Relaxed point defects in YTa7O19 (P-6c2)

Each is one defect in a periodic cell, named by the atoms that it adds and removes. Nearby atoms may have rearranged, and its site needn't be the most stable one. Unless it was free, the lattice is the bulk crystal's, which may come from another functional.

O in place of one Y atom (O115Ta42Y5, charge -2, atomic moments summing to 0.8 μB), loosely relaxed in r2SCAN:
162
Lattice="9.3167 5.379 0 0 10.758 0 0 0 19.904" pbc="T T T"
Ta 0.038 3.591 0.008
Ta 3.114 8.955 0.012
Ta 6.046 14.152 0.142
O 1.676 3.918 1.124
O 5.041 4.8 1.143
O 2.576 7.354 1.118
O 4.842 9.171 1.11
O 8.263 10.328 1.109
O 5.437 12.641 1.121
O 8.745 7.615 1.181
O 2.249 10.173 1.176
O 7.623 14.439 1.152
O 6.206 10.74 2.648
O 3.1 5.362 2.737
O 9.298 16.111 2.68
O 1.531 1.75 3.023
O 6.998 5.797 3.016
Ta 8.49 7.164 3.038
O 0.751 8.51 3.006
Ta 1.957 10.551 3.044
Ta 8.15 14.505 3.028
O 3.829 3.002 3.095
Ta 2.009 3.677 3.095
Ta 5.102 5.259 3.113
O 0.717 5.883 3.055
Ta 2.193 7.153 3.089
O 4.749 7.164 3.065
O 7.006 8.522 3.091
Ta 5.085 9.11 3.102
Ta 8.188 10.582 3.096
O 3.893 11.142 3.145
O 7.709 12.533 3.102
Ta 5.35 12.494 3.195
O 6.152 3.565 3.345
O 0.032 3.589 3.374
O 3.107 8.905 3.353
O 2.082 4.038 4.989
O 4.776 5.126 4.998
O 2.461 6.929 4.984
O 8.672 6.948 4.977
O 5.199 9.412 5.01
O 1.682 10.491 4.981
O 7.878 10.529 5.012
O 8.241 14.756 4.965
O 5.586 12.273 5.051
O 3.133 8.958 6.678
O 9.303 8.972 6.679
O 6.201 14.306 6.692
Ta 8.473 7.16 6.83
Ta 1.974 10.59 6.832
Ta 8.199 14.501 6.826
O 1.531 1.79 6.889
O 3.855 3.112 6.943
Ta 1.966 3.743 6.851
Ta 5.1 5.213 6.864
O 0.797 5.828 6.92
O 6.997 5.791 6.897
O 4.664 7.148 6.919
Ta 2.271 7.173 6.851
O 6.966 8.434 6.941
O 0.795 8.52 6.897
Ta 5.127 9.084 6.868
Ta 8.215 10.653 6.867
O 3.846 11.229 6.941
Ta 5.297 12.534 6.915
O 7.833 12.563 6.949
O 3.111 5.368 7.36
O 0 10.747 7.367
O 6.218 10.75 7.375
O 1.657 3.845 8.858
O 5.168 4.871 8.859
O 2.519 7.402 8.859
O 8.746 7.403 8.854
O 4.765 9.222 8.862
O 2.06 10.249 8.852
O 8.275 10.252 8.859
O 5.61 12.769 8.883
O 7.859 14.602 8.854
Ta 0.021 3.573 9.947
Y 0.038 10.765 9.93
Ta 6.233 14.339 9.938
Y 3.11 5.384 9.963
Ta 3.109 8.962 9.953
Y 6.227 10.735 9.961
O 7.283 4.898 11.032
O 0.608 2.033 11.056
O 4.594 3.858 11.06
O 1.071 4.876 11.057
O 3.71 7.411 11.057
O 1.486 9.238 11.064
O 7.686 9.227 11.054
O 4.175 10.251 11.054
O 6.83 12.8 11.055
O 3.126 5.384 12.55
O 6.234 10.77 12.533
O 0.022 0.012 12.55
O 2.363 3.131 12.994
Ta 4.243 3.732 13.045
Ta 7.339 5.25 12.98
O 5.47 5.865 12.964
O 1.571 7.18 12.992
O 7.759 7.181 12.995
O 5.451 8.524 12.993
Ta 7.345 9.114 13.038
Ta 4.249 10.612 13.043
O 2.374 11.235 12.986
O 8.572 11.24 13.001
O 4.681 12.559 12.988
Ta 7.095 12.558 13.042
O 8.564 13.887 12.976
Ta 0.896 1.793 13.066
Ta 1.142 5.237 13.057
Ta 3.975 7.179 13.06
Ta 1.129 9.114 13.071
O 0.019 3.595 13.238
O 6.238 3.605 13.225
O 3.125 8.975 13.257
O 0.679 1.575 14.916
O 4.201 4.051 14.922
O 7.677 5.135 14.877
O 1.493 5.166 14.911
O 3.799 6.921 14.925
O 1.053 9.426 14.925
O 7.267 9.488 14.898
O 4.576 10.542 14.914
O 6.854 12.376 14.93
O 0.084 3.654 16.532
O 3.146 8.92 16.539
O 6.199 3.661 16.657
Ta 7.421 5.265 16.708
O 2.395 3.018 16.801
Ta 4.178 3.643 16.802
Ta 1.138 5.335 16.81
O 5.635 6.034 16.846
O 1.435 7.208 16.794
Ta 4.118 7.187 16.82
O 7.896 7.24 16.758
O 5.495 8.616 16.826
Ta 7.438 9.206 16.787
Ta 4.26 10.543 16.807
O 8.513 11.218 16.841
O 4.704 12.515 16.826
Ta 7.049 12.611 16.818
Ta 0.837 1.788 16.86
Ta 1.153 9.167 16.868
O 2.334 11.142 16.872
O 8.519 13.946 16.872
O 3.167 5.392 17.205
O 9.315 5.394 17.283
O 6.239 10.79 17.302
O 0.672 2.249 18.723
O 1.63 9.078 18.732
O 4.507 3.818 18.786
O 7.102 4.806 18.779
O 1.105 4.978 18.771
O 3.799 7.354 18.775
O 7.716 9.256 18.782
O 4.201 10.214 18.794
O 6.753 12.782 18.819
O 7.366 5.973 19.431
Y 3.109 5.398 19.838
Y 6.231 10.67 19.898

O in place of one Ta atom (O115Ta41Y6, charge +1), loosely relaxed in r2SCAN:
162
Lattice="9.3167 5.379 0 0 10.758 0 0 0 19.904" pbc="T T T"
Y 9.304 5.409 0.117
Ta 9.285 8.875 0.106
O 8.741 7.371 1.015
O 1.699 3.869 1.087
O 5.166 4.935 1.147
O 2.563 7.391 1.1
O 4.741 9.181 1.101
O 2.174 10.311 1.086
O 8.291 10.316 1.086
O 5.604 12.833 1.115
O 7.784 14.635 1.154
O 6.184 10.735 2.484
O 0.215 10.324 2.615
O 3.03 5.334 2.689
O 1.722 1.782 2.874
O 0.565 7.858 2.923
O 4.021 3.199 3.046
Ta 2.029 3.592 3.049
O 0.568 6.384 2.98
O 6.971 8.717 3.047
Ta 4.989 5.18 3.109
Ta 2.477 7.159 3.1
O 4.633 7.165 3.073
Ta 5.044 9.192 3.068
Ta 8.099 10.557 3.083
Ta 2.051 10.726 3.077
O 4.007 11.175 3.084
O 7.549 12.526 3.068
Ta 5.437 12.576 3.111
Ta 8.188 14.427 3.123
O 6.256 3.711 3.339
O 0.213 3.986 3.32
O 3.011 8.988 3.292
O 7.088 5.809 3.395
O 7.95 7.01 3.491
O 8.567 7.032 4.587
O 1.676 10.583 4.943
O 2.199 3.905 4.96
O 4.739 5.15 5.006
O 2.45 6.909 4.971
O 5.128 9.433 4.963
O 7.796 10.602 4.972
O 5.549 12.377 5.006
O 8.374 14.65 4.989
O 9.293 8.908 6.457
O 3.075 8.932 6.601
O 6.2 3.59 6.674
Ta 1.958 3.731 6.822
O 6.974 5.971 6.766
Ta 5.053 9.174 6.848
Ta 8.165 10.542 6.839
O 1.422 1.758 6.92
Ta 5.169 5.328 6.865
O 0.803 5.73 6.861
Ta 2.256 7.12 6.883
O 4.645 7.213 6.93
O 6.999 8.576 6.88
Ta 1.93 10.546 6.857
O 3.848 11.138 6.91
Ta 5.254 12.565 6.892
Ta 8.198 14.368 6.889
O 3.76 2.974 6.988
Ta 8.494 7.2 7.037
O 0.796 8.465 6.951
O 7.855 12.492 6.961
O 9.258 16.095 7.215
O 3.14 5.334 7.34
O 6.185 10.783 7.348
O 1.585 3.826 8.823
O 5.202 4.907 8.826
O 2.521 7.39 8.84
O 4.722 9.24 8.838
O 2.005 10.226 8.835
O 8.27 10.191 8.816
O 5.638 12.797 8.848
O 7.868 14.637 8.841
O 8.606 7.373 8.867
Y 3.121 5.376 9.934
Ta 6.215 3.591 9.97
Ta 0.038 3.665 10.048
Ta 3.108 8.958 9.967
Y 6.211 10.753 9.952
Y 0.01 10.714 10.069
O 0.577 2.042 11.015
O 4.57 3.857 11.028
O 1.052 4.943 11.037
O 3.697 7.411 11.04
O 7.265 4.859 11.062
O 1.474 9.221 11.066
O 7.66 9.273 11.064
O 4.161 10.252 11.052
O 6.815 12.789 11.054
O 0.001 0.009 12.524
O 3.109 5.381 12.517
O 6.215 10.775 12.574
O 2.302 3.169 12.998
Ta 4.225 3.741 13.044
O 5.441 5.819 12.996
O 1.6 7.193 13.027
O 7.778 7.163 13.002
O 5.455 8.46 12.974
Ta 4.216 10.656 13.042
O 2.307 11.213 12.988
O 8.616 11.29 13.007
Ta 7.145 12.547 13.044
O 4.565 12.572 12.965
O 8.564 13.926 13.006
Ta 0.83 1.809 13.075
Ta 1.161 5.232 13.122
Ta 7.332 5.21 13.075
Ta 3.957 7.166 13.052
Ta 1.155 9.136 13.083
Ta 7.294 9.085 13.066
O 9.3 8.996 13.2
O 6.213 14.322 13.235
O 3.138 8.986 13.253
O 0.632 1.572 14.918
O 4.152 4.063 14.916
O 7.66 5.145 14.934
O 1.468 5.15 14.949
O 3.74 6.933 14.922
O 1.043 9.447 14.943
O 7.259 9.44 14.922
O 4.562 10.539 14.91
O 6.84 12.331 14.915
O 0.031 3.589 16.569
O 6.214 3.617 16.605
O 3.102 8.962 16.595
Ta 0.904 1.794 16.839
O 2.381 3.105 16.846
Ta 4.225 3.731 16.794
Ta 7.362 5.243 16.829
Ta 4.02 7.183 16.798
O 5.45 8.55 16.824
Ta 1.108 9.097 16.832
Ta 7.373 9.123 16.826
Ta 4.243 10.591 16.789
O 4.705 12.554 16.846
Ta 7.041 12.565 16.795
Ta 1.093 5.253 16.874
O 5.485 5.889 16.867
O 1.49 7.179 16.877
O 7.768 7.187 16.87
O 2.379 11.236 16.853
O 8.52 11.211 16.858
O 8.527 13.894 16.861
O 3.122 5.396 17.279
O 0.02 10.764 17.28
O 6.22 10.764 17.327
O 0.661 2.047 18.768
O 4.567 3.883 18.801
O 1.077 4.873 18.778
O 7.284 4.878 18.813
O 3.697 7.419 18.764
O 1.454 9.235 18.815
O 7.692 9.219 18.802
O 4.179 10.238 18.789
O 6.797 12.813 18.808
Y 3.078 5.391 19.783
Y 6.24 10.757 19.847
Ta 6.2 3.601 19.892
Ta 3.109 8.979 19.876

O in place of one Ta atom (O115Ta41Y6, charge +3), loosely relaxed in r2SCAN:
162
Lattice="9.3167 5.379 0 0 10.758 0 0 0 19.904" pbc="T T T"
Ta 6.148 3.57 0.022
O 9.172 7.279 0.13
Y 0.017 10.363 0.109
O 1.699 4.023 1.089
O 2.61 7.354 1.117
O 4.762 9.158 1.108
O 2.176 10.218 1.083
O 8.304 10.45 1.097
O 5.569 12.786 1.135
O 5.147 4.92 1.161
O 7.775 14.498 1.167
O 6.188 10.696 2.519
O 0.192 10.298 2.577
O 1.72 1.781 2.69
O 3.033 5.319 2.748
O 0.551 7.829 2.932
O 0.558 6.355 3.005
O 6.979 8.679 3.01
O 4.013 3.176 3.073
Ta 2.029 3.578 3.051
Ta 2.463 7.146 3.124
O 4.624 7.161 3.105
Ta 5.016 9.174 3.102
Ta 2.034 10.74 3.057
O 3.996 11.155 3.086
O 7.532 12.504 3.138
Ta 5.426 12.555 3.149
O 0.186 3.934 3.249
Ta 4.98 5.176 3.157
Ta 8.081 10.539 3.161
Ta 8.178 14.398 3.166
O 6.25 3.702 3.338
O 2.986 8.985 3.31
O 7.078 5.821 3.375
O 7.945 7.006 3.466
O 8.542 7.056 4.577
O 2.149 3.848 4.949
O 1.667 10.653 4.921
O 4.732 5.13 5.03
O 2.448 6.883 4.986
O 5.159 9.42 4.972
O 7.793 10.564 5.006
O 5.53 12.365 5.033
O 8.37 14.668 5.008
O 9.277 8.909 6.482
O 3.075 8.936 6.568
O 6.197 3.58 6.693
Ta 1.943 3.732 6.834
O 6.961 5.977 6.779
O 1.404 1.755 6.938
Ta 5.169 5.324 6.897
O 0.808 5.719 6.876
Ta 2.265 7.123 6.894
O 4.622 7.21 6.948
O 0.806 8.484 6.942
O 6.987 8.573 6.914
Ta 5.051 9.172 6.874
Ta 1.915 10.538 6.854
Ta 8.166 10.545 6.893
O 3.835 11.129 6.924
Ta 5.223 12.564 6.924
Ta 8.193 14.36 6.917
O 3.739 2.973 6.998
Ta 8.485 7.196 7.049
O 7.885 12.486 6.972
O 9.245 16.092 7.23
O 3.134 5.327 7.354
O 6.181 10.788 7.367
O 1.573 3.812 8.83
O 5.2 4.912 8.845
O 2.514 7.394 8.849
O 4.711 9.24 8.849
O 1.999 10.216 8.833
O 8.266 10.203 8.846
O 8.605 7.374 8.885
O 5.624 12.799 8.867
O 7.865 14.63 8.859
Y 3.132 5.378 9.939
Ta 0.028 3.646 10.03
Ta 6.209 3.593 9.999
Ta 3.095 8.959 9.967
Y 6.189 10.765 9.978
Y 9.311 16.074 10.063
O 0.582 2.032 11.029
O 4.569 3.857 11.049
O 1.047 4.929 11.035
O 7.258 4.855 11.091
O 3.69 7.412 11.051
O 1.462 9.223 11.076
O 7.662 9.254 11.071
O 4.148 10.251 11.062
O 6.805 12.796 11.073
O 0.002 0.01 12.542
O 3.102 5.385 12.526
O 6.212 10.763 12.577
Ta 0.854 1.82 13.021
O 2.314 3.154 12.98
O 5.429 5.798 13.033
O 1.577 7.191 13.028
O 7.769 7.155 13.019
O 5.454 8.45 12.979
Ta 7.292 9.065 13.044
Ta 4.21 10.661 13.036
O 2.317 11.237 12.991
O 8.603 11.3 12.992
O 4.605 12.576 12.978
O 8.544 13.935 13.041
Ta 4.228 3.756 13.069
Ta 1.129 5.247 13.054
Ta 7.341 5.201 13.11
Ta 3.959 7.167 13.053
Ta 1.14 9.127 13.073
Ta 7.107 12.548 13.059
O 9.304 8.99 13.212
O 3.125 8.985 13.271
O 6.208 14.332 13.29
O 0.652 1.588 14.932
O 1.469 5.127 14.913
O 3.764 6.924 14.934
O 7.301 9.445 14.916
O 1.017 9.491 14.94
O 4.557 10.523 14.909
O 6.818 12.339 14.932
O 4.088 4.007 14.956
O 7.673 5.185 14.985
O 6.151 3.651 16.632
O 3.12 8.916 16.621
O 0.086 3.649 16.67
Ta 1.104 5.397 16.744
Ta 0.803 1.775 16.774
Ta 4.134 3.617 16.823
Ta 4.116 7.165 16.788
O 1.402 7.251 16.757
O 5.483 8.606 16.813
Ta 1.147 9.202 16.812
Ta 7.414 9.199 16.796
Ta 4.255 10.536 16.779
O 2.292 11.117 16.841
O 8.497 11.238 16.801
O 4.679 12.505 16.84
Ta 7.02 12.62 16.801
Ta 7.384 5.224 16.882
O 5.607 6.009 16.926
O 7.913 7.222 16.91
O 8.493 14.006 16.885
O 2.352 2.959 16.988
O 3.115 5.389 17.23
O 6.223 10.79 17.306
O 0.027 0.047 17.504
O 4.534 3.857 18.801
O 1.053 5.105 18.774
O 3.748 7.387 18.75
O 1.461 9.088 18.832
O 7.721 9.35 18.803
O 4.172 10.233 18.794
O 6.759 12.803 18.809
O 7.245 4.819 18.863
O 0.854 2.22 18.964
Y 3.175 5.431 19.8
Ta 0.053 3.942 19.897
Ta 3.16 8.93 19.883
Y 6.173 10.788 19.86

O in place of one Ta atom (O115Ta41Y6, charge -1, atomic moments summing to 1.7 μB), loosely relaxed in r2SCAN:
162
Lattice="9.3167 5.379 0 0 10.758 0 0 0 19.904" pbc="T T T"
Ta 6.168 3.561 0.022
Y 3.121 5.383 0.034
O 8.58 7.14 0.793
O 2.102 3.725 1.058
O 5.201 4.858 1.145
O 2.599 7.422 1.114
O 4.753 9.268 1.117
O 2.062 10.184 1.077
O 7.839 14.447 1.137
O 7.869 10.688 1.201
O 5.564 12.779 1.155
O 9.303 5.38 2.494
O 3.147 5.415 2.662
O 6.249 10.774 2.743
Ta 1.926 3.781 2.872
O 0.873 5.821 2.934
O 6.951 8.285 2.944
O 9.241 8.999 2.95
O 1.413 1.786 3.028
Ta 5.215 9.005 3.042
O 3.74 11.358 2.983
Ta 5.093 5.148 3.14
O 7.046 5.732 3.075
O 4.643 7.128 3.079
Ta 2.362 7.231 3.103
O 0.857 8.6 3.051
Ta 1.952 10.574 3.066
Ta 8.295 10.787 3.13
Ta 5.201 12.557 3.104
O 3.882 3.222 3.167
Ta 8.536 7.15 3.165
Ta 8.194 14.561 3.157
O 3.196 9.016 3.309
O 7.997 12.632 3.305
O 6.233 14.274 3.333
O 1.985 4.012 4.94
O 5.229 9.4 4.933
O 4.805 5.159 5.017
O 2.473 6.941 4.975
O 8.656 7.03 4.98
O 7.93 10.418 4.969
O 1.653 10.54 4.956
O 5.554 12.287 4.975
O 8.319 14.913 5.016
O 6.205 3.61 6.644
O 3.09 8.956 6.611
O 0.003 3.587 6.726
Ta 2.001 3.75 6.765
Ta 5.073 9.16 6.812
Ta 1.98 10.623 6.842
Ta 8.177 10.596 6.849
Ta 5.343 12.573 6.843
O 7.756 12.55 6.845
O 1.537 1.784 6.896
O 3.844 3.059 6.904
Ta 5.122 5.304 6.891
O 0.751 5.848 6.861
O 6.995 5.883 6.938
Ta 2.21 7.166 6.853
O 4.699 7.21 6.912
O 0.747 8.49 6.917
O 6.993 8.548 6.924
O 3.887 11.174 6.881
Ta 8.186 14.486 6.88
Ta 8.472 7.203 6.964
O 3.111 5.381 7.308
O 6.202 10.772 7.347
O 9.313 5.377 7.367
O 1.629 3.891 8.834
O 5.155 4.875 8.844
O 2.515 7.398 8.826
O 4.745 9.225 8.83
O 2.059 10.241 8.828
O 8.28 10.304 8.849
O 5.637 12.793 8.839
O 7.846 14.61 8.845
O 8.694 7.416 8.885
Ta 3.124 8.95 9.921
Ta 6.191 3.576 9.969
Ta 0.023 3.682 9.984
Y 3.068 5.353 9.961
Y 6.233 10.733 9.954
Y 0.001 10.752 9.95
O 0.645 2.036 11.017
O 4.562 3.849 11.045
O 3.677 7.408 11.039
O 1.466 9.227 11.035
O 7.68 9.257 11.047
O 4.163 10.252 11.028
O 1.051 4.91 11.068
O 7.265 4.862 11.052
O 6.806 12.78 11.052
O 0.011 10.76 12.523
O 3.111 5.387 12.567
O 6.215 10.759 12.556
Ta 0.861 1.815 12.956
O 2.324 3.172 13.01
Ta 7.349 5.234 13.047
O 5.442 5.806 12.988
Ta 3.978 7.187 13.04
O 7.772 7.161 12.993
O 5.457 8.471 12.97
Ta 1.129 9.082 13.008
Ta 4.212 10.662 12.989
O 2.346 11.278 12.952
Ta 7.112 12.532 13.033
O 4.634 12.58 12.953
O 8.56 13.882 12.967
Ta 4.252 3.764 13.071
O 1.566 7.171 13.051
Ta 7.32 9.117 13.125
O 8.571 11.232 13.062
O 0 3.582 13.174
Ta 1.163 5.199 13.187
O 3.113 8.993 13.225
O 6.236 14.34 13.259
O 0.659 1.642 14.921
O 4.116 3.997 14.94
O 7.666 5.168 14.935
O 3.791 6.938 14.903
O 7.31 9.38 14.949
O 1.001 9.506 14.873
O 4.524 10.539 14.861
O 6.81 12.339 14.907
O 1.379 5.08 15.003
O 6.119 3.658 16.607
O 3.09 8.898 16.553
Ta 0.779 1.772 16.742
O 1.347 7.246 16.687
O 5.43 8.632 16.743
Ta 1.124 9.151 16.735
Ta 4.219 10.524 16.729
Ta 4.097 3.63 16.836
Ta 7.376 5.205 16.826
Ta 4.113 7.161 16.784
O 2.273 11.12 16.807
O 4.657 12.506 16.796
Ta 6.963 12.61 16.779
O 8.458 13.979 16.83
O 5.637 6.051 16.913
O 7.934 7.177 16.877
O 8.423 11.202 16.926
O 2.341 2.949 16.988
O 0.072 3.624 16.953
Ta 1.053 5.391 17.038
Ta 7.394 9.181 17.013
O 3.154 5.398 17.12
O 6.15 10.811 17.253
O 0.017 10.753 17.411
O 3.75 7.416 18.739
O 4.08 10.25 18.746
O 4.552 3.863 18.781
O 7.249 4.807 18.831
O 1.472 9.078 18.771
O 7.238 9.156 18.841
O 6.717 12.809 18.775
O 1.225 5.386 18.858
O 0.755 1.762 19.114
Y 6.085 10.777 19.74
O 0.005 2.558 19.9
Ta 3.129 8.932 19.861
Y 9.311 15.711 19.899

O in place of one Ta atom (O115Ta41Y6, charge -3), loosely relaxed in r2SCAN:
162
Lattice="9.3167 5.379 0 0 10.758 0 0 0 19.904" pbc="T T T"
Ta 6.162 3.558 0.021
Y 6.189 10.776 0.058
O 8.632 7.069 0.909
O 8.123 10.728 1.03
O 2.242 3.767 1.071
O 5.19 4.868 1.149
O 2.629 7.391 1.132
O 4.736 9.251 1.126
O 2.065 10.164 1.104
O 7.827 14.514 1.125
O 5.579 12.822 1.165
O 0.008 10.706 2.586
O 6.18 10.778 2.688
O 3.194 5.41 2.795
Ta 8.239 10.632 2.84
O 0.041 3.585 2.881
Ta 2.034 3.719 2.873
O 1.492 1.744 3.025
O 0.832 5.836 2.971
O 7.054 5.835 3.03
O 7.049 8.529 2.965
Ta 5.161 5.268 3.119
Ta 2.269 7.161 3.102
O 4.795 7.192 3.066
Ta 8.553 7.175 3.055
O 0.8 8.504 3.06
Ta 5.144 9.114 3.098
Ta 1.992 10.567 3.079
O 3.843 11.22 3.051
O 7.814 12.574 3.147
Ta 8.194 14.472 3.127
O 3.871 3.052 3.19
Ta 5.324 12.558 3.153
O 3.15 8.943 3.325
O 6.218 3.59 3.363
O 2.011 4.012 4.939
O 8.69 7.041 4.93
O 7.967 10.494 4.918
O 4.836 5.176 5.012
O 2.502 6.964 4.995
O 5.19 9.428 4.987
O 1.668 10.5 4.975
O 5.594 12.299 5.027
O 8.3 14.847 5.003
O 0.003 3.588 6.71
O 6.212 3.599 6.677
O 3.107 8.965 6.671
Ta 8.173 10.602 6.74
Ta 1.988 3.771 6.76
Ta 1.99 10.63 6.842
O 1.543 1.795 6.872
O 3.863 3.108 6.917
Ta 5.116 5.272 6.877
O 0.775 5.83 6.859
O 7.004 5.863 6.908
Ta 2.218 7.169 6.854
O 4.707 7.194 6.943
Ta 8.489 7.187 6.87
O 0.757 8.489 6.926
O 6.997 8.524 6.884
Ta 5.096 9.127 6.858
O 3.873 11.217 6.927
Ta 5.336 12.57 6.883
O 7.777 12.558 6.899
Ta 8.194 14.485 6.867
O 3.114 5.388 7.334
O 0.006 10.757 7.343
O 6.213 10.762 7.347
O 1.643 3.868 8.842
O 2.507 7.407 8.845
O 8.722 7.409 8.846
O 2.049 10.266 8.844
O 8.273 10.277 8.84
O 5.167 4.884 8.858
O 4.759 9.234 8.856
O 5.636 12.796 8.863
O 7.852 14.63 8.856
Y 3.049 5.352 9.946
Ta 3.103 8.974 9.931
Ta 6.212 3.597 9.967
Ta 0.001 3.657 9.951
Y 9.315 5.418 9.953
Y 6.266 10.732 9.955
O 4.555 3.857 11.045
O 3.677 7.416 11.038
O 1.459 9.245 11.043
O 4.148 10.256 11.039
O 0.593 2.034 11.056
O 1.045 4.896 11.06
O 7.266 4.888 11.057
O 7.669 9.245 11.057
O 6.811 12.794 11.054
O 3.103 5.385 12.558
O 9.309 5.383 12.553
O 6.202 10.773 12.558
Ta 0.831 1.805 13.034
O 2.314 3.152 13.022
Ta 4.218 3.736 13.043
O 5.454 5.859 12.971
O 1.534 7.176 13
Ta 3.981 7.19 13.015
O 7.771 7.178 13.033
O 5.439 8.514 12.988
Ta 1.115 9.094 13.028
Ta 4.207 10.637 13.021
O 8.542 11.219 13.042
O 2.323 11.256 12.985
Ta 7.092 12.548 13.046
O 4.618 12.571 12.951
O 8.547 13.882 12.975
Ta 7.331 5.248 13.059
Ta 7.328 9.147 13.134
O 6.208 3.597 13.23
Ta 1.147 5.216 13.162
O 3.099 8.98 13.228
O 9.315 8.972 13.189
O 4.129 4.031 14.918
O 7.648 5.129 14.929
O 3.727 6.918 14.87
O 1.008 9.472 14.89
O 4.487 10.569 14.883
O 6.811 12.359 14.908
O 0.628 1.662 14.972
O 1.359 5.115 14.983
O 7.304 9.4 14.956
O 3.094 8.968 16.512
O 6.158 3.583 16.588
Ta 3.98 7.177 16.746
O 5.405 8.509 16.712
Ta 4.155 3.686 16.805
Ta 7.316 5.205 16.822
O 1.526 7.201 16.751
Ta 1.124 9.105 16.768
Ta 4.178 10.606 16.78
O 4.502 12.55 16.839
Ta 7.065 12.558 16.801
O 8.523 13.9 16.832
Ta 0.761 1.792 16.851
O 2.256 3.138 16.943
O 5.509 5.926 16.851
O 7.831 7.142 16.876
O 2.258 11.191 16.872
O 8.508 11.251 16.925
O 9.277 8.98 17.001
Ta 7.278 9.105 17.019
Ta 1.087 5.257 17.057
O 6.137 10.813 17.101
O 3.149 5.388 17.191
O 9.296 16.095 17.329
O 3.731 7.438 18.731
O 4.58 3.877 18.77
O 7.246 4.793 18.796
O 1.493 9.131 18.769
O 7.077 9.162 18.821
O 4.129 10.24 18.753
O 6.693 12.778 18.768
O 1.209 5.345 18.865
O 0.693 1.715 18.998
Y 3.132 5.391 19.852
O 9.284 8.001 19.897
Ta 3.153 8.932 19.881
Y 0.001 10.456 19.892

O in place of one Ta atom (O115Ta41Y6, charge -5), loosely relaxed in r2SCAN:
162
Lattice="9.3167 5.379 0 0 10.758 0 0 0 19.904" pbc="T T T"
Ta 6.209 3.609 0.053
O 2.1 3.797 1.07
O 8.41 6.968 1.125
O 2.578 7.39 1.119
O 4.704 9.287 1.105
O 1.988 10.162 1.132
O 8.09 10.691 1.055
O 5.18 4.885 1.166
O 5.603 12.836 1.151
O 7.838 14.613 1.154
O 6.142 10.79 2.702
O 3.158 5.406 2.776
O 9.312 16.059 2.836
Ta 1.988 3.717 2.883
Ta 8.464 7.176 2.923
Ta 8.182 10.588 2.869
O 1.505 1.748 2.958
O 0.796 5.801 2.97
O 6.991 8.596 2.989
O 0.008 3.579 3.067
Ta 5.134 5.293 3.145
Ta 2.215 7.147 3.089
O 4.754 7.214 3.056
O 0.73 8.419 3.067
Ta 5.073 9.155 3.09
Ta 1.965 10.589 3.096
O 3.845 11.2 3.074
Ta 5.32 12.572 3.137
O 7.741 12.552 3.149
Ta 8.168 14.455 3.141
O 3.839 3.043 3.159
O 6.976 5.849 3.198
O 3.09 8.939 3.306
O 6.186 3.598 3.361
O 2.027 4.012 4.961
O 4.783 5.159 5.035
O 2.471 6.974 4.994
O 8.677 6.985 4.988
O 5.134 9.432 4.996
O 1.705 10.49 5.006
O 7.926 10.524 4.962
O 5.561 12.325 5.032
O 8.264 14.771 5.041
O 6.205 3.593 6.714
O 3.096 8.965 6.716
O 9.313 8.964 6.734
Ta 1.978 3.771 6.777
Ta 8.474 7.166 6.799
Ta 8.169 10.594 6.776
O 1.556 1.797 6.874
O 3.866 3.119 6.942
Ta 5.101 5.253 6.893
O 0.772 5.825 6.87
O 6.977 5.846 6.948
Ta 2.224 7.165 6.857
O 4.678 7.186 6.939
O 6.977 8.521 6.879
Ta 5.093 9.123 6.863
Ta 1.986 10.64 6.867
O 3.872 11.219 6.949
Ta 5.339 12.565 6.892
O 7.757 12.552 6.948
Ta 8.196 14.479 6.898
O 0.752 8.475 6.953
O 3.101 5.388 7.358
O 0.002 10.755 7.365
O 6.201 10.758 7.366
O 1.647 3.859 8.863
O 5.146 4.885 8.885
O 2.492 7.401 8.865
O 8.727 7.405 8.875
O 4.761 9.221 8.868
O 2.053 10.283 8.866
O 8.26 10.271 8.867
O 5.619 12.793 8.887
O 7.848 14.623 8.889
Ta 3.099 8.967 9.931
Ta 6.204 3.596 9.973
Y 3.037 5.349 9.964
Y 9.312 5.458 9.971
Ta 9.316 8.981 9.951
Y 6.271 10.73 9.965
O 3.681 7.418 11.045
O 1.46 9.245 11.04
O 4.148 10.253 11.04
O 0.59 2.043 11.088
O 4.549 3.847 11.064
O 1.051 4.883 11.071
O 7.252 4.906 11.061
O 7.67 9.238 11.069
O 6.813 12.799 11.062
O 6.206 10.781 12.541
O 3.112 5.382 12.556
O 9.305 5.39 12.555
O 2.315 3.135 13.049
O 5.471 5.883 12.976
O 1.532 7.185 12.971
Ta 3.986 7.182 13.026
O 5.435 8.522 12.966
Ta 1.119 9.109 13.023
Ta 4.208 10.62 13.02
O 2.32 11.223 12.995
O 8.544 11.237 13.045
O 4.613 12.559 12.967
O 8.536 13.896 12.966
Ta 0.814 1.795 13.132
Ta 4.196 3.716 13.055
Ta 1.143 5.228 13.133
Ta 7.33 5.242 13.057
O 7.78 7.181 13.065
Ta 7.327 9.149 13.125
Ta 7.086 12.554 13.052
O 6.198 3.598 13.23
O 3.102 8.972 13.247
O 9.313 8.985 13.24
O 4.158 4.051 14.92
O 7.656 5.127 14.922
O 1.432 5.165 14.943
O 3.754 6.93 14.881
O 0.985 9.439 14.877
O 7.235 9.455 14.933
O 4.567 10.546 14.87
O 6.814 12.364 14.918
O 0.656 1.621 14.988
O 3.103 8.946 16.498
O 6.191 3.616 16.583
O 2.326 11.152 16.642
O 1.5 7.215 16.742
O 5.414 8.547 16.748
O 9.309 9.013 16.694
Ta 4.211 3.735 16.82
Ta 7.35 5.245 16.816
O 5.501 5.912 16.849
Ta 4.002 7.188 16.772
O 7.775 7.168 16.846
Ta 1.128 9.125 16.769
Ta 4.196 10.592 16.754
O 4.582 12.568 16.838
Ta 7.041 12.58 16.816
O 8.524 13.926 16.836
O 2.329 3.161 16.924
O 8.494 11.26 16.922
Ta 0.885 1.828 16.967
Ta 1.079 5.281 16.992
Ta 7.336 9.12 16.984
O 3.15 5.41 17.179
O 6.157 10.82 17.212
O 0.007 0.005 17.322
O 3.704 7.448 18.743
O 1.485 9.167 18.746
O 4.084 10.243 18.738
O 4.604 3.916 18.784
O 7.255 4.85 18.787
O 1.198 5.287 18.81
O 7.248 9.162 18.806
O 6.739 12.83 18.788
O 1.588 1.423 18.876
O 0.293 2.164 18.854
Y 9.315 5.423 19.799
Y 3.096 5.379 19.865
Ta 3.089 8.96 19.886
Y 6.205 10.763 19.861
